Relaxed crystal structures

Sr2TeO5 (I4/mcm), relaxed in r2SCAN:
{"group": "I4/mcm", "cell": {"a": 8.165, "c": 7.632}, "sites": [["Sr", "8h", 0.2326, 0.7326, 0], ["Te", "4a", 0, 0, 0.25], ["O", "4c", 0, 0, 0], ["O", "16j", 0.2329, 0, 0.25]]}

Sr2TeO5 (Pna21), relaxed in r2SCAN:
{"group": "Pna2_1", "cell": {"a": 7.304, "b": 11.037, "c": 5.554}, "sites": [["Sr", "4a", 0.1629, 0.4184, 0.25], ["Sr", "4a", 0.9897, 0.7732, 0.2511], ["Te", "4a", 0.1764, 0.0624, 0.2471], ["O", "4a", 0.0318, 0.9983, 0.9547], ["O", "4a", 0.3557, 0.1027, 0.0186], ["O", "4a", 0.3082, 0.116, 0.5193], ["O", "4a", 0.0376, 0.2045, 0.22], ["O", "4a", 0.2717, 0.8998, 0.2695]]}

Sr2TeO5 (C2/c), relaxed in r2SCAN:
{"group": "I2/a", "cell": {"a": 7.449, "b": 5.862, "c": 10.443, "beta": 86.49}, "sites": [["Sr", "8f", 0.3273, 0.5128, 0.16], ["Te", "4a", 0, 0, 0], ["O", "4e", 0.25, 0.1441, 0], ["O", "8f", 0.9509, 0.0911, 0.1749], ["O", "8f", 0.9249, 0.2902, 0.9455]]}

Sr2TeO5 (C2/c), relaxed in r2SCAN:
{"group": "C2/c", "cell": {"a": 11.42, "b": 5.7, "c": 7.715, "beta": 109.25}, "sites": [["Sr", "8f", 0.1694, 0.4708, 0.3336], ["Te", "4a", 0, 0, 0], ["O", "4e", 0, 0.1039, 0.25], ["O", "8f", 0.1255, 0.2349, 0.5926], ["O", "8f", 0.129, 0.2216, 0.0323]]}

Sr2TeO5 (C2/c), relaxed in r2SCAN:
{"group": "C2/c", "cell": {"a": 6.303, "b": 11.919, "c": 13.369, "beta": 106.82}, "sites": [["Sr", "8f", 0.0218, 0.3416, -0.0067], ["Sr", "4e", 0, 0.8243, 0.25], ["Sr", "4e", 0, 0.4885, 0.25], ["Te", "4a", 0, 0, 0], ["Te", "4e", 0, 0.1677, 0.25], ["O", "8f", 0.0315, 0.0412, 0.1541], ["O", "8f", 0.3108, 0.9812, 0.0492], ["O", "8f", 0.0518, 0.1458, 0.9539], ["O", "8f", 0.0744, 0.7147, 0.6688], ["O", "8f", 0.3136, 0.8471, 0.8117]]}

Sr2TeO5 (P21/c), relaxed in r2SCAN:
{"group": "P2_1/c", "cell": {"a": 7.645, "b": 5.624, "c": 11.562, "beta": 108.63}, "sites": [["Sr", "4e", 0.1601, 0.0671, 0.3192], ["Sr", "4e", 0.3324, 0.5064, 0.1328], ["Te", "2a", 0, 0, 0], ["Te", "2b", 0.5, 0, 0], ["O", "4e", 0.014, 0.239, 0.6083], ["O", "4e", 0.0978, 0.6984, 0.6387], ["O", "4e", 0.2522, 0.1132, 0.0031], ["O", "4e", 0.4069, 0.7076, 0.9255], ["O", "4e", 0.4434, 0.1534, 0.8424]]}

Sr2TeO5 (Pnma), relaxed in r2SCAN:
{"group": "Pnma", "cell": {"a": 7.716, "b": 10.785, "c": 5.7}, "sites": [["Sr", "8d", 0.1268, 0.0807, 0.2214], ["Te", "4c", 0.3773, 0.25, 0.7491], ["O", "4c", 0.127, 0.25, 0.8537], ["O", "8d", 0.0921, 0.6218, 0.4728], ["O", "8d", 0.1537, 0.6238, 0.0161]]}

Sr2TeO5 (P212121), relaxed in r2SCAN:
{"group": "P2_12_12_1", "cell": {"a": 7.342, "b": 5.545, "c": 11.017}, "sites": [["Sr", "4a", 0.1611, 0.2498, 0.1689], ["Sr", "4a", 0.992, 0.2375, 0.5229], ["Te", "4a", 0.1745, 0.2406, 0.8129], ["O", "4a", 0.0377, 0.9408, 0.7472], ["O", "4a", 0.3592, 0.0199, 0.8549], ["O", "4a", 0.2972, 0.5199, 0.8652], ["O", "4a", 0.0381, 0.2022, 0.9554], ["O", "4a", 0.2715, 0.2631, 0.6505]]}

Sr2TeO5 (Pnnm), relaxed in r2SCAN:
{"group": "Pnnm", "cell": {"a": 5.784, "b": 11.729, "c": 8.199}, "sites": [["Sr", "8h", 0.1857, 0.1642, 0.2382], ["Te", "4g", 0.3638, 0.8784, 0], ["O", "4g", 0.0793, 0.7989, 0], ["O", "4g", 0.2945, 0.0417, 0], ["O", "4g", 0.4563, 0.2591, 0], ["O", "8h", 0.1316, 0.3783, 0.2697]]}

Sr2TeO5 (I-4), relaxed in r2SCAN:
{"group": "I-4", "cell": {"a": 12.094, "c": 7.114}, "sites": [["Sr", "4e", 0, 0, 0.2443], ["Sr", "2c", 0, 0.5, 0.25], ["Sr", "2d", 0, 0.5, 0.75], ["Sr", "8g", 0.6773, 0.2445, 0.0433], ["Te", "8g", 0.2373, 0.039, 0.0224], ["O", "8g", 0.0862, 0.1366, 0.0413], ["O", "8g", 0.3216, 0.1596, 0.1053], ["O", "8g", 0.3667, -0.0506, 1.0005], ["O", "8g", 0.2001, 0.0102, 0.2788], ["O", "8g", 0.2349, 0.0784, 0.7664]]}

Sr2TeO5 (P21/c), relaxed in r2SCAN:
{"group": "P2_1/n", "cell": {"a": 9.836, "b": 6.003, "c": 7.986, "beta": 90.27}, "sites": [["Sr", "4e", 0.1453, 0.5921, 0.3643], ["Sr", "4e", 0.1951, 0.5142, 0.8952], ["Te", "4e", 0.0082, 0.0666, 0.1959], ["O", "4e", 1.0818, 0.3403, 0.1254], ["O", "4e", 0.3925, 0.26, -0.1616], ["O", "4e", 0.121, 0.9158, 1.0034], ["O", "4e", 0.1619, 1.0164, 0.3323], ["O", "4e", 0.0729, 0.2051, 0.7358]]}

Sr2TeO5 (P21/c), relaxed in r2SCAN:
{"group": "P2_1/c", "cell": {"a": 6.876, "b": 10.619, "c": 6.862, "beta": 107.15}, "sites": [["Sr", "4e", 0.1279, 0.1479, 0.2093], ["Sr", "4e", 0.3506, 0.6611, 0.8988], ["Te", "4e", 0.3103, 0.0403, 0.8119], ["O", "4e", 0.0514, 0.1048, 0.8164], ["O", "4e", 0.2191, 0.6293, 0.2662], ["O", "4e", 0.3006, 0.0519, 0.5344], ["O", "4e", 0.3912, 0.0169, 0.1179], ["O", "4e", 0.4198, 0.206, 0.8436]]}
